Relaxed structures from a DFT study of Sb on W's site in free-standing monolayer 2H-WS2

They can include metastable forms and reference structures, such as a clean host or a free molecule. Learned potentials proposed many of the starting structures, and made any amorphous part.

A slab (S72SbW35, charge -1), relaxed in r2SCAN+rVV10:
108
Lattice="19.0199 0 0 -9.5099 16.4717 0 0 0 19" pbc="T T F"
S 6.35 1.828 7.94
S 9.508 1.83 7.937
S 12.666 1.829 7.939
S -1.6 4.645 7.922
S 1.597 4.648 7.922
S 4.758 4.584 7.94
S 7.925 4.576 7.938
S 11.091 4.576 7.938
S 14.258 4.584 7.94
S -3.175 7.34 7.932
S -0.002 7.348 7.935
S 3.171 7.34 7.932
S 6.339 7.319 7.937
S 9.508 7.318 7.938
S 12.677 7.319 7.937
S -4.742 10.053 7.932
S -1.581 10.068 7.931
S 1.577 10.068 7.931
S 4.738 10.053 7.932
S 7.917 10.055 7.94
S 11.099 10.055 7.94
S -6.289 12.765 7.923
S -3.147 12.795 7.935
S -0.002 12.802 7.931
S 3.144 12.795 7.934
S 6.285 12.763 7.922
S -7.779 15.48 7.946
S -4.681 15.529 7.922
S -1.566 15.547 7.931
S 1.563 15.547 7.931
S 4.678 15.53 7.921
S 7.772 15.476 7.941
S 3.179 1.835 7.956
S 15.836 1.836 7.953
S 0.001 1.975 7.958
S 9.508 12.795 7.95
W 4.763 2.749 9.501
W 7.928 2.746 9.5
W 11.088 2.746 9.5
W 14.253 2.75 9.5
W -1.632 2.851 9.5
W 1.627 2.855 9.501
W -3.176 5.526 9.5
W -0.002 5.531 9.5
W 3.173 5.527 9.5
W 6.342 5.493 9.5
W 9.508 5.49 9.5
W 12.674 5.493 9.5
W -4.754 8.236 9.5
W 4.751 8.237 9.5
W 7.922 8.229 9.5
W 11.094 8.229 9.5
W -1.589 8.251 9.5
W 1.585 8.251 9.499
W -6.313 10.959 9.5
W -3.159 10.97 9.5
W -0.002 10.979 9.499
W 3.155 10.97 9.499
W 6.31 10.959 9.5
W 9.508 10.968 9.5
W -7.861 13.63 9.501
W 7.856 13.628 9.501
W -4.72 13.704 9.5
W -1.571 13.718 9.499
W 1.568 13.718 9.499
W 4.717 13.704 9.499
Sb 9.499 16.433 9.502
W -6.216 16.453 9.501
W -3.134 16.456 9.5
W -0.002 16.467 9.499
W 3.131 16.456 9.499
W 6.212 16.456 9.5
S 3.18 1.835 11.046
S 15.836 1.836 11.047
S 0 1.977 11.045
S 6.35 1.828 11.061
S 9.508 1.83 11.062
S 12.666 1.828 11.06
S -1.6 4.646 11.078
S 1.597 4.649 11.078
S 4.758 4.584 11.061
S 7.925 4.575 11.062
S 11.091 4.575 11.062
S 14.258 4.584 11.06
S -3.174 7.34 11.067
S -0.002 7.349 11.064
S 3.171 7.341 11.068
S 6.339 7.319 11.063
S 9.508 7.318 11.062
S 12.677 7.319 11.063
S -4.741 10.053 11.068
S -1.581 10.068 11.067
S 1.577 10.068 11.067
S 4.737 10.053 11.067
S 7.917 10.055 11.061
S 11.099 10.055 11.061
S -6.288 12.764 11.078
S -3.146 12.795 11.065
S -0.002 12.802 11.067
S 3.143 12.795 11.064
S 6.283 12.763 11.077
S 9.508 12.794 11.051
S -7.778 15.48 11.058
S -4.68 15.529 11.079
S -1.566 15.546 11.068
S 1.563 15.547 11.067
S 4.678 15.53 11.078
S 7.771 15.475 11.062

A slab (S72SbW35, charge -1), relaxed in HSE06:
108
Lattice="18.9535 0 0 -9.4768 16.4142 0 0 0 19" pbc="T T F"
S 6.33 1.822 7.942
S 9.477 1.823 7.939
S 12.623 1.822 7.943
S -1.594 4.628 7.926
S 1.593 4.628 7.926
S 4.743 4.57 7.942
S 7.899 4.559 7.939
S 11.054 4.559 7.939
S 14.21 4.57 7.943
S -3.161 7.314 7.934
S 0 7.32 7.938
S 3.161 7.314 7.934
S 6.318 7.294 7.938
S 9.477 7.292 7.939
S 12.635 7.294 7.939
S -4.723 10.019 7.935
S -1.574 10.033 7.934
S 1.574 10.033 7.934
S 4.723 10.019 7.935
S 7.89 10.02 7.942
S 11.063 10.02 7.942
S -6.266 12.72 7.926
S 6.266 12.721 7.927
S -3.137 12.753 7.938
S 0 12.759 7.934
S 3.137 12.753 7.939
S -4.671 15.479 7.926
S -1.561 15.493 7.935
S 1.561 15.493 7.935
S 4.669 15.478 7.927
S 3.175 1.832 7.957
S 15.778 1.832 7.958
S -0.001 1.97 7.963
S 9.477 12.746 7.956
S -7.764 15.427 7.957
S 7.763 15.428 7.959
W 4.751 2.742 9.498
W 7.903 2.737 9.497
W 11.05 2.737 9.497
W 14.202 2.742 9.499
W -1.632 2.843 9.501
W 1.631 2.842 9.501
W -3.164 5.508 9.498
W 0 5.509 9.499
W 3.163 5.507 9.498
W 6.322 5.475 9.497
W 9.476 5.47 9.496
W 12.631 5.475 9.497
W -4.736 8.208 9.497
W -1.581 8.222 9.497
W 1.581 8.222 9.497
W 4.736 8.208 9.497
W 7.896 8.2 9.497
W 11.058 8.2 9.497
W -6.289 10.92 9.498
W -3.146 10.932 9.497
W 0 10.942 9.497
W 3.146 10.932 9.498
W 6.289 10.92 9.498
W 9.477 10.926 9.499
W -7.833 13.579 9.501
W 7.834 13.579 9.501
W -4.706 13.658 9.499
W -1.565 13.671 9.498
W 1.565 13.671 9.498
W 4.705 13.659 9.5
W -6.198 16.405 9.501
W -3.124 16.399 9.498
W 0 16.41 9.498
W 3.123 16.398 9.499
W 6.196 16.404 9.502
Sb 9.478 16.403 9.503
S 3.177 1.833 11.043
S 15.776 1.834 11.044
S -0.001 1.972 11.041
S 9.477 12.744 11.045
S -7.762 15.426 11.047
S 7.762 15.427 11.046
S 6.331 1.822 11.054
S 9.476 1.823 11.056
S 12.621 1.822 11.054
S -1.594 4.631 11.073
S 1.594 4.63 11.073
S 4.744 4.571 11.053
S 7.899 4.56 11.054
S 11.053 4.56 11.055
S 14.208 4.571 11.054
S -3.161 7.316 11.061
S 0 7.322 11.058
S 3.161 7.315 11.061
S 6.318 7.294 11.055
S 9.477 7.292 11.054
S 12.635 7.294 11.056
S -4.722 10.018 11.061
S -1.574 10.033 11.061
S 1.574 10.033 11.061
S 4.722 10.018 11.061
S 7.89 10.018 11.054
S 11.064 10.018 11.054
S -6.265 12.719 11.073
S 6.265 12.719 11.073
S -3.136 12.752 11.058
S 0 12.758 11.061
S 3.135 12.751 11.058
S -4.669 15.478 11.072
S -1.561 15.492 11.061
S 1.559 15.492 11.062
S 4.667 15.478 11.074

A slab (S72SbW35, charge -2, net moment 1 μB), relaxed in r2SCAN+rVV10:
108
Lattice="19.0199 0 0 -9.5099 16.4717 0 0 0 19" pbc="T T F"
S 6.346 1.829 7.939
S 9.509 1.831 7.937
S 12.672 1.829 7.94
S -0.002 2.018 7.901
S -1.597 4.644 7.925
S 1.594 4.643 7.925
S 4.756 4.583 7.939
S 7.925 4.576 7.937
S 11.093 4.576 7.938
S 14.262 4.583 7.94
S -3.172 7.34 7.932
S 3.17 7.34 7.932
S 6.339 7.321 7.937
S 9.509 7.32 7.938
S 12.679 7.321 7.937
S -0.001 7.351 7.932
S -4.74 10.056 7.932
S -1.58 10.07 7.931
S 1.578 10.07 7.931
S 4.738 10.057 7.932
S 7.919 10.062 7.94
S 11.099 10.061 7.94
S -6.288 12.768 7.925
S -3.146 12.797 7.933
S -0.001 12.805 7.931
S 3.144 12.797 7.933
S 6.286 12.769 7.926
S -7.762 15.462 7.899
S -4.692 15.533 7.925
S -1.569 15.548 7.932
S 1.567 15.548 7.933
S 4.69 15.533 7.926
S 7.761 15.464 7.902
S 3.171 1.832 7.953
S 15.847 1.831 7.955
S 9.508 12.809 7.954
Sb 0.002 -0.001 9.501
W 4.758 2.748 9.499
W 7.927 2.746 9.499
W 11.091 2.746 9.5
W 14.26 2.748 9.5
W -1.623 2.847 9.5
W 1.621 2.846 9.499
W -3.174 5.527 9.5
W -0.001 5.535 9.499
W 3.171 5.526 9.499
W 6.341 5.494 9.499
W 9.509 5.491 9.499
W 12.677 5.493 9.499
W -4.752 8.239 9.499
W 4.75 8.238 9.499
W 7.923 8.233 9.499
W 11.095 8.233 9.499
W -1.587 8.253 9.499
W 1.585 8.253 9.499
W -6.312 10.962 9.499
W -3.157 10.973 9.499
W -0.001 10.982 9.499
W 3.155 10.973 9.499
W 6.31 10.962 9.5
W 9.509 10.976 9.5
W -7.857 13.644 9.5
W 7.855 13.645 9.501
W -4.718 13.705 9.499
W -1.571 13.719 9.499
W 1.569 13.719 9.5
W 4.716 13.705 9.5
W -6.235 16.454 9.499
W -3.139 16.457 9.499
W -0.001 16.468 9.499
W 3.137 16.457 9.5
W 6.233 16.453 9.501
S 3.172 1.832 11.045
S 15.847 1.832 11.046
S 9.509 12.809 11.046
S 6.346 1.829 11.058
S 9.508 1.831 11.061
S 12.671 1.829 11.06
S -0.001 2.019 11.099
S -1.597 4.644 11.074
S 1.595 4.643 11.073
S 4.756 4.583 11.058
S 7.924 4.576 11.06
S 11.093 4.576 11.061
S 14.262 4.583 11.059
S -3.172 7.341 11.067
S 3.17 7.34 11.066
S 6.339 7.321 11.061
S 9.509 7.32 11.06
S 12.679 7.321 11.061
S -0.001 7.351 11.066
S -4.74 10.056 11.066
S -1.58 10.07 11.067
S 1.578 10.07 11.067
S 4.738 10.056 11.066
S 7.919 10.061 11.059
S 11.099 10.061 11.059
S -6.288 12.768 11.074
S -3.145 12.797 11.066
S -0.001 12.805 11.067
S 3.143 12.797 11.067
S 6.286 12.769 11.075
S -7.761 15.462 11.101
S -4.692 15.533 11.074
S -1.569 15.548 11.066
S 1.566 15.548 11.067
S 4.689 15.533 11.075
S 7.761 15.464 11.1

A slab (S72SbW35, charge -2, net moment 1 μB), relaxed in HSE06:
108
Lattice="18.9535 0 0 -9.4768 16.4142 0 0 0 19" pbc="T T F"
S 6.327 1.822 7.944
S 9.477 1.823 7.942
S 12.628 1.822 7.945
S -0.001 2.009 7.907
S -1.591 4.626 7.93
S 1.591 4.624 7.93
S 4.741 4.568 7.944
S 7.899 4.56 7.942
S 11.056 4.56 7.942
S 14.213 4.567 7.945
S -3.159 7.314 7.937
S 0 7.323 7.938
S 3.16 7.314 7.937
S 6.318 7.295 7.942
S 9.477 7.294 7.942
S 12.636 7.295 7.942
S -4.722 10.02 7.937
S -1.573 10.034 7.936
S 1.574 10.034 7.936
S 4.723 10.021 7.937
S 7.892 10.024 7.944
S 11.062 10.024 7.944
S -6.266 12.723 7.93
S 6.268 12.724 7.93
S -3.135 12.753 7.938
S 0 12.76 7.936
S 3.135 12.753 7.938
S -7.734 15.407 7.905
S 7.737 15.411 7.909
S -4.676 15.479 7.93
S -1.562 15.493 7.937
S 1.563 15.493 7.937
S 4.676 15.479 7.93
S 3.165 1.827 7.958
S 15.789 1.827 7.959
S 9.477 12.759 7.959
W 4.746 2.74 9.499
W 7.902 2.736 9.499
W 11.052 2.736 9.5
W 14.208 2.74 9.5
W -1.62 2.835 9.5
W 1.62 2.834 9.5
W -3.162 5.507 9.5
W 0 5.513 9.5
W 3.162 5.507 9.499
W 6.321 5.474 9.499
W 9.477 5.471 9.499
W 12.633 5.474 9.5
W -4.734 8.209 9.499
W -1.58 8.223 9.499
W 1.581 8.223 9.499
W 4.735 8.209 9.499
W 7.896 8.203 9.499
W 11.058 8.203 9.499
W -6.288 10.922 9.499
W -3.145 10.934 9.499
W 0 10.943 9.499
W 3.146 10.934 9.499
W 6.289 10.922 9.5
W 9.477 10.934 9.5
W -7.831 13.593 9.5
W 7.833 13.595 9.5
W -4.702 13.657 9.499
W -1.565 13.671 9.499
W 1.565 13.671 9.5
W 4.703 13.657 9.5
Sb -9.47 16.412 9.501
W -6.212 16.4 9.5
W -3.126 16.399 9.499
W 0 16.41 9.499
W 3.127 16.399 9.5
W 6.212 16.399 9.5
S 3.165 1.827 11.041
S 15.789 1.827 11.041
S 9.477 12.759 11.041
S 6.327 1.822 11.054
S 9.477 1.823 11.057
S 12.627 1.822 11.055
S -0.001 2.01 11.093
S -1.591 4.626 11.07
S 1.591 4.625 11.069
S 4.742 4.568 11.054
S 7.899 4.56 11.056
S 11.055 4.56 11.056
S 14.213 4.568 11.055
S -3.159 7.315 11.062
S 0 7.323 11.061
S 3.16 7.314 11.062
S 6.318 7.295 11.057
S 9.477 7.294 11.056
S 12.636 7.295 11.057
S -4.722 10.02 11.062
S -1.573 10.034 11.063
S 1.574 10.034 11.063
S 4.723 10.02 11.062
S 7.892 10.024 11.055
S 11.062 10.024 11.055
S -6.266 12.723 11.069
S 6.267 12.724 11.069
S -3.134 12.752 11.061
S 0 12.759 11.063
S 3.135 12.752 11.061
S -7.733 15.407 11.095
S 7.737 15.41 11.092
S -4.675 15.479 11.069
S -1.562 15.493 11.062
S 1.562 15.493 11.062
S 4.676 15.479 11.07

A slab (S72SbW35, charge +1), relaxed in HSE06:
108
Lattice="18.9535 0 0 -9.4768 16.4142 0 0 0 19" pbc="T T F"
S 6.336 1.822 7.937
S 9.477 1.825 7.934
S 12.63 1.826 7.94
S 1.596 4.632 7.925
S 4.749 4.566 7.942
S 7.902 4.561 7.935
S 11.056 4.559 7.936
S 14.21 4.563 7.94
S -1.593 4.668 7.909
S -3.164 7.32 7.933
S 0.004 7.328 7.936
S 3.167 7.313 7.932
S 6.324 7.292 7.933
S 9.477 7.29 7.935
S 12.634 7.294 7.934
S -4.721 10.018 7.931
S -1.572 10.036 7.929
S 1.578 10.032 7.93
S 4.727 10.015 7.932
S 7.897 10.018 7.942
S 11.066 10.016 7.937
S -6.26 12.712 7.929
S 3.133 12.746 7.935
S 6.264 12.717 7.925
S -3.133 12.751 7.933
S -0.001 12.758 7.929
S -4.661 15.479 7.928
S -1.56 15.494 7.931
S 1.556 15.494 7.933
S 4.637 15.46 7.909
S 3.171 1.841 7.956
S 15.817 1.812 7.981
S -0.024 2.009 7.958
S 9.468 12.746 7.954
S -7.747 15.417 7.959
S 7.724 15.431 7.956
W 9.475 -0.001 9.495
W 4.758 2.737 9.499
W 7.905 2.739 9.496
W 11.051 2.735 9.495
W 14.212 2.738 9.499
W -1.596 2.919 9.504
W 1.64 2.852 9.503
W -3.169 5.508 9.498
W -0.002 5.517 9.499
W 3.169 5.506 9.498
W 6.327 5.476 9.496
W 9.479 5.47 9.495
W 12.634 5.476 9.495
W -4.739 8.209 9.495
W -1.581 8.228 9.495
W 1.588 8.223 9.496
W 4.744 8.204 9.496
W 7.898 8.197 9.496
W 11.057 8.198 9.495
W -6.29 10.911 9.498
W -3.144 10.933 9.495
W 0.003 10.941 9.494
W 3.149 10.928 9.495
W 6.293 10.917 9.498
W 9.485 10.924 9.499
W -7.825 13.589 9.503
W 7.83 13.568 9.502
W -4.696 13.654 9.499
W -1.564 13.67 9.495
W 1.561 13.668 9.495
W 4.698 13.657 9.499
W 6.151 16.337 9.503
Sb -9.448 16.392 9.501
W -6.203 16.393 9.503
W -3.117 16.406 9.498
W 3.122 16.404 9.498
S 3.174 1.843 11.048
S 15.813 1.813 11.023
S -0.024 2.007 11.048
S 9.468 12.742 11.049
S -7.748 15.417 11.046
S 7.725 15.432 11.048
S 6.339 1.823 11.058
S 9.477 1.825 11.057
S 12.626 1.827 11.054
S 1.596 4.636 11.076
S 4.751 4.568 11.053
S 7.903 4.562 11.055
S 11.056 4.56 11.053
S 14.207 4.566 11.054
S -1.595 4.673 11.091
S -3.164 7.322 11.058
S 0.004 7.331 11.057
S 3.167 7.315 11.061
S 6.324 7.292 11.058
S 9.478 7.289 11.055
S 12.634 7.294 11.056
S -4.72 10.017 11.061
S -1.572 10.037 11.061
S 1.577 10.033 11.06
S 4.725 10.014 11.061
S 7.896 10.015 11.053
S 11.067 10.013 11.057
S -6.257 12.709 11.071
S -3.13 12.749 11.06
S 3.13 12.745 11.057
S 6.261 12.714 11.074
S -0.001 12.757 11.061
S -4.656 15.477 11.071
S -1.558 15.493 11.061
S 1.554 15.493 11.058
S 4.632 15.459 11.09

A slab (S72SbW35, charge +2, net moment 1 μB), relaxed in rev-vdW-DF2:
108
Lattice="19.0394 0 0 -9.5197 16.4886 0 0 0 19" pbc="T T F"
S 3.176 1.838 7.94
S 6.363 1.835 7.921
S 9.52 1.836 7.918
S 12.68 1.837 7.924
S 15.87 1.83 7.949
S -0.014 2.029 7.931
S 4.771 4.586 7.923
S 7.937 4.583 7.921
S 11.104 4.582 7.921
S 14.269 4.588 7.925
S -1.607 4.683 7.897
S 1.604 4.669 7.902
S 3.182 7.349 7.917
S 6.352 7.325 7.916
S 9.52 7.324 7.921
S 12.69 7.327 7.917
S -3.179 7.352 7.918
S 0.002 7.361 7.921
S -4.741 10.059 7.917
S -1.578 10.08 7.915
S 1.583 10.078 7.915
S 4.746 10.059 7.917
S 7.933 10.064 7.922
S 11.112 10.062 7.921
S -6.273 12.76 7.903
S -3.14 12.805 7.918
S 0.001 12.815 7.915
S 3.145 12.806 7.92
S 6.279 12.766 7.902
S 9.516 12.819 7.939
S -7.754 15.472 7.929
S -4.665 15.541 7.903
S 4.659 15.538 7.898
S 7.753 15.487 7.93
S -1.562 15.565 7.917
S 1.562 15.566 7.918
W 9.52 0.003 9.5
W 4.773 2.75 9.499
W 7.941 2.751 9.499
W 11.097 2.751 9.5
W 14.273 2.751 9.501
W -1.621 2.909 9.5
W 1.631 2.885 9.499
W -3.188 5.533 9.5
W -0.001 5.54 9.5
W 3.188 5.529 9.499
W 6.353 5.502 9.499
W 9.521 5.496 9.499
W 12.686 5.503 9.5
W 4.767 8.24 9.499
W 7.931 8.236 9.498
W 11.108 8.236 9.499
W 14.276 8.242 9.5
W -1.59 8.264 9.5
W 1.593 8.262 9.499
W -6.321 10.96 9.499
W -3.157 10.979 9.5
W 0.003 10.99 9.5
W 3.161 10.978 9.499
W 6.325 10.964 9.498
W 9.524 10.98 9.498
W -7.832 13.636 9.499
W 7.838 13.635 9.499
W -4.714 13.714 9.499
W -1.567 13.733 9.5
W 1.568 13.733 9.5
W 4.72 13.72 9.5
W 6.188 16.438 9.5
Sb -9.503 16.475 9.499
W -6.204 16.452 9.499
W -3.13 16.483 9.499
W 3.132 16.484 9.501
S 3.177 1.838 11.057
S 6.363 1.835 11.077
S 9.519 1.836 11.081
S 12.68 1.838 11.077
S 15.87 1.83 11.051
S -0.013 2.028 11.068
S 4.772 4.586 11.074
S 7.937 4.583 11.077
S 11.103 4.583 11.078
S 14.268 4.588 11.076
S -1.606 4.683 11.103
S 1.605 4.668 11.097
S 3.182 7.349 11.081
S 6.352 7.325 11.081
S 9.519 7.324 11.076
S 12.689 7.327 11.081
S -3.18 7.352 11.082
S 0.002 7.361 11.079
S -4.742 10.059 11.082
S -1.578 10.08 11.085
S 1.584 10.078 11.084
S 4.747 10.059 11.081
S 7.933 10.064 11.074
S 11.112 10.062 11.077
S -6.274 12.76 11.095
S -3.14 12.805 11.081
S 0.001 12.815 11.085
S 3.145 12.806 11.079
S 6.28 12.766 11.096
S 9.516 12.818 11.058
S -7.755 15.472 11.069
S -4.665 15.542 11.095
S 4.659 15.538 11.103
S 7.754 15.486 11.069
S -1.562 15.565 11.082
S 1.562 15.565 11.082

A slab (S72SbW35, charge +1, net moment 2 μB), relaxed in rev-vdW-DF2:
108
Lattice="19.0394 0 0 -9.5197 16.4886 0 0 0 19" pbc="T T F"
S 3.176 1.834 7.944
S 6.359 1.835 7.924
S 9.519 1.835 7.921
S 12.679 1.835 7.926
S 15.861 1.834 7.945
S -0.001 2.031 7.929
S 4.769 4.589 7.924
S 7.936 4.581 7.923
S 11.102 4.581 7.923
S 14.269 4.589 7.925
S -1.607 4.673 7.904
S 1.604 4.674 7.903
S 6.349 7.326 7.92
S 9.519 7.324 7.923
S 12.689 7.326 7.921
S -3.18 7.352 7.918
S -0.001 7.363 7.92
S 3.178 7.352 7.917
S -4.743 10.059 7.918
S -1.581 10.08 7.917
S 1.579 10.08 7.917
S 4.741 10.059 7.918
S 7.929 10.063 7.925
S 11.109 10.063 7.925
S -6.276 12.761 7.904
S -3.144 12.806 7.921
S -0.001 12.817 7.918
S 3.142 12.807 7.922
S 6.274 12.761 7.905
S 9.519 12.819 7.945
S -7.761 15.473 7.929
S -4.67 15.541 7.904
S 4.669 15.541 7.906
S 7.758 15.472 7.93
S -1.564 15.565 7.919
S 1.562 15.565 7.919
W 9.519 0.002 9.501
Sb 19.037 -0.001 9.499
W 4.769 2.754 9.499
W 7.94 2.75 9.5
W 11.099 2.75 9.501
W 14.268 2.754 9.501
W -1.627 2.887 9.5
W 1.625 2.887 9.499
W -3.188 5.535 9.5
W -0.001 5.544 9.499
W 3.186 5.535 9.499
W 6.352 5.501 9.499
W 9.519 5.496 9.5
W 12.686 5.5 9.5
W 4.761 8.242 9.5
W 7.931 8.236 9.5
W 11.107 8.236 9.5
W 14.276 8.242 9.5
W -1.591 8.262 9.5
W 1.589 8.262 9.5
W -6.32 10.96 9.5
W -3.16 10.979 9.501
W -0.001 10.992 9.501
W 3.158 10.979 9.501
W 6.318 10.96 9.5
W 9.519 10.98 9.5
W -7.833 13.637 9.5
W 7.832 13.637 9.501
W -4.718 13.716 9.5
W -1.57 13.734 9.501
W 1.568 13.734 9.502
W 4.717 13.716 9.501
W -6.207 16.452 9.499
W -3.133 16.481 9.5
W 3.132 16.48 9.501
W 6.206 16.453 9.501
S 3.176 1.834 11.054
S 6.358 1.835 11.075
S 9.519 1.836 11.08
S 12.679 1.835 11.076
S 15.862 1.835 11.056
S 0 2.031 11.069
S 4.768 4.589 11.074
S 7.935 4.582 11.077
S 11.102 4.582 11.077
S 14.269 4.589 11.076
S -1.606 4.673 11.095
S 1.605 4.673 11.095
S 6.349 7.326 11.079
S 9.519 7.324 11.077
S 12.689 7.326 11.08
S -3.18 7.351 11.082
S -0.001 7.362 11.079
S 3.178 7.351 11.082
S -4.744 10.059 11.082
S -1.581 10.079 11.084
S 1.579 10.079 11.084
S 4.742 10.058 11.082
S 7.929 10.063 11.075
S 11.109 10.063 11.076
S -6.276 12.761 11.096
S -3.144 12.807 11.08
S -0.001 12.816 11.085
S 3.142 12.806 11.081
S 6.274 12.761 11.096
S 9.52 12.819 11.056
S -7.762 15.473 11.069
S -4.671 15.542 11.096
S 4.669 15.542 11.097
S 7.759 15.472 11.071
S -1.564 15.566 11.083
S 1.562 15.566 11.083

A slab (S72SbW35, net moment 1 μB), relaxed in rev-vdW-DF2:
108
Lattice="19.0394 0 0 -9.5197 16.4886 0 0 0 19" pbc="T T F"
S 6.358 1.834 7.925
S 9.519 1.835 7.922
S 12.68 1.834 7.924
S 0 2.001 7.95
S 4.766 4.586 7.927
S 7.935 4.582 7.924
S 11.104 4.582 7.923
S 14.273 4.586 7.926
S -1.602 4.67 7.903
S 1.601 4.67 7.904
S 6.348 7.327 7.922
S 9.519 7.325 7.922
S 12.69 7.327 7.922
S -3.179 7.351 7.918
S 0 7.362 7.921
S 3.179 7.351 7.919
S -4.745 10.064 7.917
S -1.581 10.079 7.917
S 1.581 10.079 7.917
S 4.745 10.064 7.917
S 7.927 10.065 7.925
S 11.112 10.065 7.924
S -6.294 12.777 7.913
S -3.144 12.804 7.919
S 0 12.814 7.917
S 3.144 12.805 7.92
S 6.294 12.777 7.914
S 9.52 12.804 7.931
S -7.732 15.492 7.914
S -4.657 15.538 7.905
S 4.657 15.539 7.905
S 7.731 15.493 7.913
S -1.561 15.563 7.918
S 1.56 15.563 7.918
S 3.168 1.832 7.952
S 15.871 1.833 7.952
W 9.519 -0.001 9.499
W 4.768 2.75 9.5
W 7.938 2.751 9.499
W 11.1 2.751 9.499
W 14.27 2.75 9.5
W -1.614 2.886 9.5
W 1.613 2.886 9.501
W -3.184 5.535 9.499
W 0 5.544 9.5
W 3.183 5.534 9.5
W 6.35 5.5 9.499
W 9.519 5.497 9.499
W 12.689 5.5 9.499
W -4.761 8.246 9.499
W 4.761 8.246 9.499
W 7.933 8.238 9.499
W 11.106 8.237 9.498
W -1.59 8.262 9.499
W 1.59 8.262 9.499
W -6.32 10.967 9.499
W -3.161 10.98 9.499
W 0 10.99 9.499
W 3.161 10.98 9.499
W 6.32 10.967 9.499
W 9.52 10.976 9.499
W -7.877 13.646 9.5
W 7.877 13.647 9.5
W -4.714 13.716 9.5
W -1.569 13.731 9.499
W 1.569 13.731 9.499
W 4.714 13.717 9.5
W -6.199 16.44 9.501
W 6.199 16.44 9.5
Sb 9.518 16.355 9.502
W -3.126 16.479 9.5
W 3.125 16.48 9.5
S 3.168 1.832 11.049
S 15.87 1.833 11.049
S 6.359 1.834 11.075
S 9.519 1.835 11.077
S 12.68 1.834 11.074
S -0.001 2.002 11.053
S 4.766 4.586 11.073
S 7.935 4.583 11.075
S 11.104 4.583 11.074
S 14.272 4.587 11.072
S -1.602 4.671 11.096
S 1.601 4.671 11.097
S 6.349 7.327 11.076
S 9.52 7.325 11.075
S 12.69 7.327 11.076
S -3.18 7.352 11.08
S 0 7.362 11.078
S 3.179 7.352 11.08
S -4.745 10.064 11.081
S -1.581 10.079 11.081
S 1.581 10.079 11.081
S 4.745 10.064 11.081
S 7.928 10.065 11.073
S 11.112 10.064 11.073
S -6.293 12.776 11.086
S -3.144 12.804 11.079
S 0 12.814 11.082
S 3.144 12.804 11.079
S 6.294 12.777 11.086
S 9.52 12.803 11.069
S -7.731 15.491 11.087
S -4.656 15.538 11.095
S 4.656 15.539 11.095
S 7.73 15.492 11.089
S -1.561 15.562 11.081
S 1.56 15.563 11.081

A slab (S72SbW35, charge -1), relaxed in rev-vdW-DF2:
108
Lattice="19.0394 0 0 -9.5197 16.4886 0 0 0 19" pbc="T T F"
S 3.178 1.834 7.945
S 6.356 1.831 7.927
S 9.519 1.833 7.924
S 12.682 1.831 7.927
S 15.86 1.835 7.944
S 0 2.024 7.93
S 4.764 4.588 7.927
S 7.934 4.58 7.925
S 11.104 4.58 7.925
S 14.274 4.588 7.927
S -1.603 4.664 7.91
S 1.603 4.664 7.91
S 6.347 7.327 7.925
S 9.519 7.325 7.925
S 12.692 7.327 7.925
S -3.177 7.351 7.918
S 0 7.361 7.921
S 3.176 7.351 7.918
S -4.742 10.061 7.918
S -1.58 10.079 7.917
S 1.579 10.079 7.917
S 4.741 10.061 7.918
S 7.928 10.067 7.927
S 11.111 10.067 7.927
S -6.282 12.768 7.91
S -3.144 12.807 7.92
S 0 12.816 7.917
S 3.144 12.806 7.92
S 6.282 12.768 7.91
S 9.519 12.817 7.944
S -7.764 15.475 7.929
S -4.679 15.544 7.91
S 4.678 15.544 7.909
S 7.764 15.475 7.928
S -1.566 15.563 7.918
S 1.565 15.563 7.917
W 7.937 2.749 9.5
W 11.101 2.749 9.5
W 4.767 2.752 9.501
W 14.271 2.752 9.5
W -1.627 2.868 9.5
W 1.627 2.868 9.501
W -3.182 5.537 9.5
W 0 5.546 9.5
W 3.181 5.537 9.5
W 6.35 5.498 9.5
W 9.519 5.495 9.5
W 12.689 5.498 9.5
W -4.757 8.245 9.5
W 4.757 8.245 9.5
W 7.932 8.238 9.5
W 11.107 8.238 9.5
W -1.589 8.262 9.5
W 1.588 8.262 9.499
W -6.314 10.964 9.5
W -3.158 10.981 9.5
W 0 10.992 9.499
W 3.158 10.981 9.499
W 6.314 10.964 9.5
W 9.519 10.982 9.5
W -7.85 13.645 9.501
W 7.849 13.645 9.501
W -4.716 13.715 9.5
W -1.57 13.732 9.499
W 1.569 13.732 9.499
W 4.715 13.715 9.499
W -6.222 16.462 9.501
W -3.133 16.474 9.5
W 0 16.484 9.499
W 3.132 16.474 9.499
W 6.221 16.462 9.5
Sb 9.519 16.485 9.502
S 3.179 1.835 11.057
S 6.357 1.831 11.073
S 9.519 1.832 11.075
S 12.682 1.831 11.073
S 15.86 1.835 11.057
S 0 2.026 11.073
S 4.765 4.588 11.073
S 7.935 4.58 11.075
S 11.104 4.58 11.075
S 14.274 4.588 11.073
S -1.603 4.664 11.09
S 1.602 4.664 11.091
S 6.347 7.327 11.076
S 9.519 7.325 11.075
S 12.692 7.327 11.075
S -3.176 7.351 11.081
S 0 7.362 11.079
S 3.176 7.351 11.081
S -4.741 10.061 11.082
S -1.58 10.08 11.081
S 1.579 10.08 11.081
S 4.74 10.062 11.081
S 7.927 10.067 11.073
S 11.111 10.067 11.073
S -6.281 12.768 11.091
S -3.143 12.806 11.079
S 0 12.816 11.081
S 3.143 12.807 11.078
S 6.28 12.768 11.09
S 9.519 12.816 11.058
S -7.763 15.474 11.074
S -4.678 15.543 11.091
S 4.678 15.543 11.09
S 7.762 15.474 11.074
S -1.565 15.562 11.081
S 1.565 15.562 11.081
